Relaxed surfaces of PbCd3Na2O6 (P3112)

Miller indices refer to the conventional cell with roughly a = 5.8 Å, c = 16.3 Å. A slab's termination, or an adsorbate's site, needn't be the most stable one. Unless it was free, the lattice is the bulk crystal's, which may come from another functional.

A (11-24) slab (45 Cd, 30 Na, 90 O and 15 Pb atoms), relaxed in r2SCAN:
180
Lattice="9.9961 0 0 0 19.9313 0 0 0 24.5173" pbc="T T F"
O 2.344 15.703 7.437
Na 0.538 0.586 7.464
Na 7.237 0.557 7.461
O 5.391 2.234 7.513
O 2.383 2.28 7.504
O 8.88 2.397 7.511
Cd 0.568 3.832 7.549
Cd 7.219 3.778 7.531
O 5.529 5.232 7.507
O 2.318 5.31 7.539
Na 3.868 7.192 7.497
Na 7.208 7.163 7.48
O 2.063 8.878 7.462
O 8.74 9.032 7.45
O 5.595 11.917 7.473
Na 3.898 13.812 7.477
Na 7.23 13.846 7.485
O 9.043 15.46 7.474
O 5.385 18.701 7.51
Cd 3.887 0.545 7.632
Cd 0.577 7.288 7.59
O 5.571 8.947 7.61
Cd 3.796 10.398 7.563
Cd 0.5 10.476 7.579
Pb 7.174 10.47 7.615
O 8.789 12.027 7.597
Cd 0.483 13.848 7.587
O 5.544 15.666 7.594
Cd 7.32 17.036 7.582
Cd 0.581 17.102 7.574
Pb 3.908 17.132 7.638
O 2.374 18.729 7.585
Pb 3.902 3.801 7.66
O 9.075 5.663 7.681
O 2.07 12.202 7.664
O 8.895 18.647 7.681
Cd 8.904 2.218 9.848
O 3.902 3.933 9.832
O 7.132 10.507 9.794
O 3.781 10.645 9.837
O 3.956 17.14 9.806
O 0.423 0.471 9.884
O 7.349 0.46 9.918
Na 2.175 2.21 9.926
Na 5.617 2.197 9.928
O 0.45 3.973 9.899
O 7.37 3.976 9.868
Cd 2.229 5.534 9.894
Cd 5.587 5.516 9.89
Pb 8.903 5.556 9.906
O 0.505 7.085 9.907
O 7.278 7.067 9.928
Na 2.191 8.842 9.903
Cd 5.539 8.817 9.9
Pb 2.212 12.185 9.896
Cd 5.513 12.168 9.889
Cd 8.842 12.181 9.907
O 0.64 13.725 9.878
O 3.819 13.718 9.932
Na 2.209 15.514 9.945
Cd 5.567 15.493 9.923
Na 8.912 15.474 9.9
O 7.265 17.281 9.878
Cd 2.219 18.836 9.917
Cd 5.59 18.828 9.924
Pb 8.886 18.8 9.882
O 3.918 0.464 10.028
O 3.936 7.191 10.032
Na 8.886 8.875 9.957
O 0.61 10.65 9.975
O 7.141 13.82 10.037
O 0.511 17.288 9.97
O 8.903 5.626 12.136
O 2.16 12.194 12.108
O 8.936 18.808 12.093
Cd 0.567 0.571 12.247
O 2.363 5.617 12.219
O 5.428 5.618 12.236
O 5.487 8.717 12.204
Na 7.196 10.508 12.233
O 8.805 12.311 12.196
O 5.626 15.38 12.215
Na 3.898 17.155 12.245
O 2.281 18.972 12.21
Pb 3.887 0.557 12.257
Cd 7.239 0.569 12.259
O 2.363 2.141 12.298
O 5.428 2.14 12.281
Na 0.58 3.879 12.259
Cd 3.908 3.879 12.259
Na 7.226 3.879 12.259
Cd 0.567 7.187 12.27
Pb 3.887 7.2 12.26
Cd 7.239 7.189 12.258
O 2.281 8.718 12.307
Cd 0.548 10.521 12.253
Na 3.898 10.535 12.273
O 5.626 12.309 12.303
Cd 0.533 13.845 12.259
Cd 3.857 13.845 12.259
Pb 7.217 13.845 12.259
O 8.805 15.378 12.322
Cd 0.548 17.168 12.265
Na 7.196 17.181 12.284
O 5.487 18.972 12.313
O 8.903 2.131 12.381
O 8.936 8.881 12.424
O 2.16 15.495 12.409
O 3.936 0.567 14.485
O 3.918 7.293 14.489
O 0.511 10.401 14.548
O 7.141 13.869 14.481
O 0.61 17.039 14.543
O 0.505 0.673 14.611
O 7.278 0.691 14.589
Cd 2.229 2.224 14.623
Cd 5.587 2.242 14.628
Pb 8.903 2.202 14.611
O 0.45 3.785 14.618
O 7.37 3.782 14.649
Na 2.175 5.548 14.591
Na 5.617 5.561 14.59
O 0.423 7.287 14.634
O 7.349 7.298 14.599
Cd 2.219 8.853 14.6
Cd 5.59 8.861 14.593
Pb 8.886 8.889 14.635
O 7.265 10.408 14.64
Na 2.209 12.175 14.573
Cd 5.567 12.196 14.594
Na 8.912 12.215 14.617
O 0.64 13.964 14.639
O 3.819 13.971 14.585
Pb 2.212 15.504 14.621
Cd 5.513 15.521 14.629
Cd 8.842 15.508 14.61
Na 2.191 18.847 14.614
Na 8.886 18.814 14.56
Cd 5.539 18.872 14.617
O 3.902 3.825 14.686
Cd 8.904 5.54 14.67
O 3.956 10.549 14.712
O 3.781 17.045 14.681
O 7.132 17.182 14.724
O 9.075 2.095 16.836
O 8.895 9.042 16.836
Cd 0.577 0.47 16.927
Pb 3.902 3.957 16.857
Cd 3.887 7.213 16.885
O 2.374 8.96 16.933
Cd 0.581 10.587 16.943
Pb 3.908 10.557 16.879
Cd 7.32 10.653 16.935
O 5.544 12.024 16.923
Cd 0.483 13.841 16.93
O 2.07 15.487 16.853
O 8.789 15.663 16.921
Cd 0.5 17.213 16.938
Pb 7.174 17.219 16.902
O 5.571 18.742 16.907
Na 3.868 0.566 17.02
Na 7.208 0.595 17.037
O 2.318 2.448 16.979
O 5.529 2.526 17.011
Cd 0.568 3.926 16.968
Cd 7.219 3.98 16.987
O 8.88 5.361 17.007
O 2.383 5.477 17.014
O 5.391 5.524 17.004
O 5.385 8.988 17.007
O 9.043 12.229 17.043
Na 7.23 13.843 17.033
Na 3.898 13.877 17.04
O 5.595 15.772 17.044
Cd 3.796 17.291 16.954
Na 0.538 7.171 17.053
Na 7.237 7.201 17.056
O 2.344 11.986 17.08
O 8.74 18.658 17.067
O 2.063 18.811 17.055

A (11-23) slab (45 Cd, 30 Na, 90 O and 15 Pb atoms), relaxed in r2SCAN with the first 67 atoms held:
180
Lattice="9.9961 0 0 -4.998 18.4111 0 0 0 27.641" pbc="T T F"
O -1.057 5.977 11.605
Na 7.203 7.609 11.648
Cd 0.548 7.617 11.662
Na 3.9 7.633 11.692
O 2.151 9.288 11.743
O -1.178 9.4 11.837
O 5.637 9.38 11.951
Pb -2.771 10.917 12.098
Cd 0.537 10.917 12.098
Cd 3.862 10.917 12.098
O 5.637 12.454 12.244
O -1.178 12.434 12.358
O 2.151 12.546 12.453
Na -2.793 14.225 12.548
Cd 0.548 14.218 12.533
Na 3.9 14.202 12.503
O -1.057 15.858 12.591
O 2.271 16.004 12.713
O 5.487 15.989 12.801
Pb 3.885 17.504 12.942
Cd -2.768 17.514 12.961
Cd 0.568 17.517 12.966
O 0.418 0.676 13.175
O 7.356 0.671 13.2
O 3.905 0.653 13.283
Na 2.197 2.39 13.371
Na 5.586 2.39 13.371
Cd 8.9 2.39 13.371
O 3.905 4.127 13.459
O 7.356 4.11 13.542
O 0.418 4.104 13.568
Pb -1.114 5.687 13.8
Cd 2.23 5.677 13.782
Cd 5.566 5.675 13.777
O 0.489 7.202 13.941
O 7.269 7.188 14.029
O 3.941 7.333 14.152
Na -1.098 8.989 14.239
Na 2.205 8.966 14.195
Cd 5.546 8.974 14.209
O -2.847 10.645 14.29
O 3.82 10.757 14.384
O 0.639 10.737 14.498
Cd -1.136 12.274 14.645
Pb 2.227 12.274 14.645
Cd 5.535 12.274 14.645
O 0.639 13.811 14.791
O 3.82 13.791 14.905
O -2.847 13.903 14.999
Na -1.098 15.559 15.05
Na 2.205 15.582 15.094
Cd 5.546 15.575 15.08
O 3.941 17.215 15.138
O 0.489 17.346 15.348
O -2.727 17.361 15.26
Pb 3.885 0.45 15.489
Cd 0.568 0.462 15.513
Cd 7.228 0.46 15.507
O 2.358 2.027 15.747
O 5.416 2.033 15.722
O 8.903 2.01 15.83
Na 0.588 3.747 15.918
Cd 3.902 3.747 15.918
Na 7.195 3.747 15.918
O -1.093 5.484 16.006
O 2.358 5.467 16.089
O 5.416 5.461 16.115
Na 3.839 11.918 7.44
O 2.337 13.65 7.455
O 5.497 13.524 7.667
Cd -2.896 14.959 7.881
Cd 0.723 14.971 7.881
Pb 3.906 14.977 7.957
O 5.411 16.514 8.024
O -1.081 16.099 8.056
O 2.391 16.55 8.125
Na -2.801 18.282 8.223
Na 0.576 18.289 8.223
O 0.404 1.46 8.45
O 7.373 1.507 8.442
Cd 3.895 18.237 8.412
O 3.875 1.526 8.491
Cd 2.246 2.97 8.688
Cd 5.555 2.974 8.709
Pb 8.901 2.999 8.794
O 0.531 4.417 8.825
O 7.294 4.483 8.872
O 4.046 4.725 9.044
Na -1.115 6.312 9.09
Na 2.205 6.262 9.055
Cd 5.608 6.315 9.146
O 7.069 7.928 9.219
O 3.736 8.128 9.208
O 0.567 8.02 9.386
Cd -1.201 9.448 9.553
Pb 2.168 9.506 9.593
Cd 5.525 9.479 9.594
O 0.628 10.986 9.647
O 3.827 11.084 9.613
O -2.835 11.131 9.88
Na -1.068 12.736 10.012
Na 2.163 12.838 9.96
Cd 5.594 12.833 9.956
O 3.956 14.535 10.064
O -2.717 14.613 10.128
O 0.49 14.6 10.189
Pb -1.11 16.114 10.401
Cd 2.214 16.199 10.463
Cd 5.586 16.18 10.492
O 0.402 17.69 10.538
O -2.633 17.675 10.567
O 3.914 17.724 10.716
Cd 3.902 1.064 10.814
Na 0.611 1.081 10.867
Na 7.18 1.089 10.873
O 8.897 2.781 10.942
O 2.36 2.792 11.004
O 5.446 2.781 11.032
Cd 0.584 4.341 11.258
Pb 3.899 4.358 11.269
Cd 7.229 4.35 11.262
O 2.282 5.864 11.44
O 5.498 5.872 11.405
Cd 0.593 7.008 16.343
Cd 7.212 7.007 16.336
Pb 3.887 7.04 16.363
O 5.508 8.552 16.456
O 2.266 8.54 16.55
O -1.042 8.676 16.645
Na -2.789 10.308 16.74
Cd 0.558 10.334 16.764
Na 3.905 10.334 16.777
O 2.133 11.996 16.823
O -1.184 12.084 16.928
O 5.627 12.062 16.972
Pb -2.801 13.606 17.219
Cd 0.489 13.637 17.224
Cd 3.838 13.604 17.191
O 5.587 15.126 17.303
O -1.245 15.118 17.465
O 2.124 15.242 17.49
O 3.951 0.194 17.649
Na 3.877 16.909 17.588
Na -2.778 16.952 17.669
Cd 0.555 17.025 17.696
O 0.612 0.339 17.834
O 7.202 0.351 17.862
Cd 5.567 1.923 18.028
Cd 2.255 1.891 18.054
Pb 8.932 1.825 18.214
O 3.896 3.328 18.245
O 0.442 3.422 18.248
O 7.39 3.386 18.288
Cd -1.093 5.055 18.409
Na 5.551 5.026 18.549
Na 2.246 5.017 18.561
O 7.375 6.811 18.646
O 3.897 6.897 18.552
O 0.388 6.833 18.721
Pb -1.095 8.399 18.802
Cd 5.579 8.396 18.876
Cd 2.31 8.465 18.87
O 0.54 9.842 19.034
O 7.333 9.781 19.176
O 4.026 9.993 19.164
Cd 5.469 11.581 19.25
Na 2.196 11.594 19.394
Na -1.117 11.702 19.41
O -2.985 13.178 19.383
O 3.74 13.351 19.48
O 0.538 13.518 19.604
Cd 5.458 14.831 19.748
Pb 2.161 14.92 19.657
Cd -1.181 15.238 19.77
O 0.673 16.462 19.889
O 3.749 16.283 20.003
O -3.04 16.387 20.034
Cd -4.472 17.94 20.075
O 9.111 1.058 20.201
Na 2.299 18.108 20.252

A (11-22) slab (36 Cd, 24 Na, 72 O and 12 Pb atoms), relaxed in r2SCAN:
144
Lattice="9.9961 0 0 0 17.2434 0 0 0 26.6435" pbc="T T F"
Na 3.839 12.881 7.474
O 2.347 14.574 7.768
O 5.498 14.422 7.951
O 4.084 5.854 8.074
Na 2.258 7.195 8.274
Cd 5.524 7.306 8.417
Cd 0.73 15.804 8.384
Cd 7.103 15.801 8.378
Pb 3.91 15.813 8.473
O 6.959 8.795 8.705
O 3.717 8.965 8.731
O 8.921 16.882 8.72
O 5.417 0.069 8.76
O 2.398 0.086 8.87
O 0.625 8.775 8.891
Na 0.6 1.757 9.204
Na 7.195 1.768 9.209
Cd 8.776 9.994 9.197
Pb 2.147 10.235 9.327
Cd 5.479 10.279 9.278
Cd 3.918 1.726 9.396
O 3.804 11.811 9.538
O 0.597 11.646 9.614
O 2.377 3.331 9.683
O 5.45 3.298 9.726
O 8.888 3.294 9.753
O 7.184 11.738 9.822
Pb 3.92 4.859 9.952
Na 2.155 13.432 10.129
Cd 5.614 13.426 10.112
Cd 0.557 4.68 10.173
Cd 7.25 4.717 10.159
Na 8.939 13.269 10.163
O 2.189 6.249 10.513
O 3.965 15.074 10.495
O 5.59 6.241 10.554
O 0.494 15.09 10.615
O 7.279 15.114 10.554
O 8.928 6.284 10.775
Cd 0.513 7.903 10.974
Na 7.216 7.931 10.993
Pb 8.891 16.548 11.045
Na 3.883 7.992 11.101
Cd 2.216 16.652 11.128
Cd 5.598 16.625 11.164
O 0.405 0.833 11.424
O 2.185 9.658 11.419
O 7.372 0.807 11.458
O 8.798 9.672 11.5
O 3.926 0.859 11.615
O 5.588 9.708 11.605
Cd 8.896 2.531 11.96
Na 2.236 2.629 11.965
Na 5.572 2.627 11.979
Cd 0.512 11.134 11.98
Cd 3.855 11.222 11.952
Pb 7.226 11.153 11.951
O 3.894 4.325 12.285
O 5.628 12.678 12.283
O 8.818 12.613 12.438
O 0.45 4.206 12.472
O 7.345 4.209 12.467
O 2.143 12.728 12.542
Cd 2.245 5.734 12.799
Cd 5.56 5.729 12.824
Pb 8.884 5.715 12.869
Cd 0.562 14.364 12.884
Na 3.9 14.388 12.854
Na 7.201 14.358 12.917
O 0.511 7.216 13.212
O 8.948 15.949 13.156
O 7.265 7.201 13.332
O 2.267 16.112 13.312
O 5.509 16.097 13.431
O 3.95 7.364 13.487
Na 2.203 8.955 13.727
Cd 0.562 0.341 13.82
Cd 7.243 0.336 13.845
Pb 3.886 0.355 13.774
Cd 5.56 8.949 13.76
Na 8.899 8.926 13.789
O 7.141 10.585 14.102
O 2.347 1.86 14.176
O 5.449 1.863 14.171
O 3.82 10.7 14.206
O 8.892 1.745 14.358
O 0.63 10.635 14.36
Na 0.574 3.443 14.665
Na 7.234 3.44 14.678
Cd 3.898 3.539 14.684
Cd 8.853 12.091 14.692
Pb 2.228 12.16 14.693
Cd 5.51 12.179 14.664
O 8.924 5.211 15.028
O 0.59 13.605 15.038
O 3.8 13.641 15.143
O 5.403 5.237 15.22
O 2.373 5.262 15.186
O 7.183 13.656 15.225
Cd 0.6 6.688 15.48
Cd 7.214 6.661 15.516
Na 8.881 15.322 15.542
Pb 3.893 6.766 15.598
Na 2.218 15.382 15.651
Cd 5.511 15.411 15.669
O 3.93 17.03 15.869
O 5.492 8.223 16.029
O 2.281 8.199 16.09
O 8.963 8.239 16.149
O 0.592 17.072 16.089
O 7.187 17.064 16.131
Cd 2.252 1.353 16.485
Cd 5.555 1.39 16.471
Cd 0.616 9.887 16.532
Na 7.153 9.882 16.515
Na 3.941 10.044 16.481
Pb 8.918 1.211 16.691
O 2.186 11.575 16.821
O 0.452 2.772 16.917
O 3.89 2.776 16.891
O 7.375 2.739 16.961
O 5.595 11.667 17.029
O 8.802 11.502 17.105
Cd 8.916 4.343 17.248
Pb 7.145 13.078 17.316
Na 2.197 4.302 17.434
Na 5.598 4.312 17.44
Cd 0.481 13.034 17.366
Cd 3.778 13.319 17.446
O 7.396 5.984 17.774
O 5.623 14.538 17.752
O 0.419 6.001 17.884
O 3.923 6.431 17.923
O 8.715 14.348 17.913
O 1.961 14.518 17.938
Pb 8.908 7.5 18.171
Cd 0.526 16.007 18.226
Cd 2.105 7.512 18.265
Cd 5.728 7.509 18.259
Na 7.256 16.118 18.37
O 9.082 0.216 18.57
O 0.5 8.891 18.693
O 7.345 8.739 18.876
Na 8.837 10.432 19.169
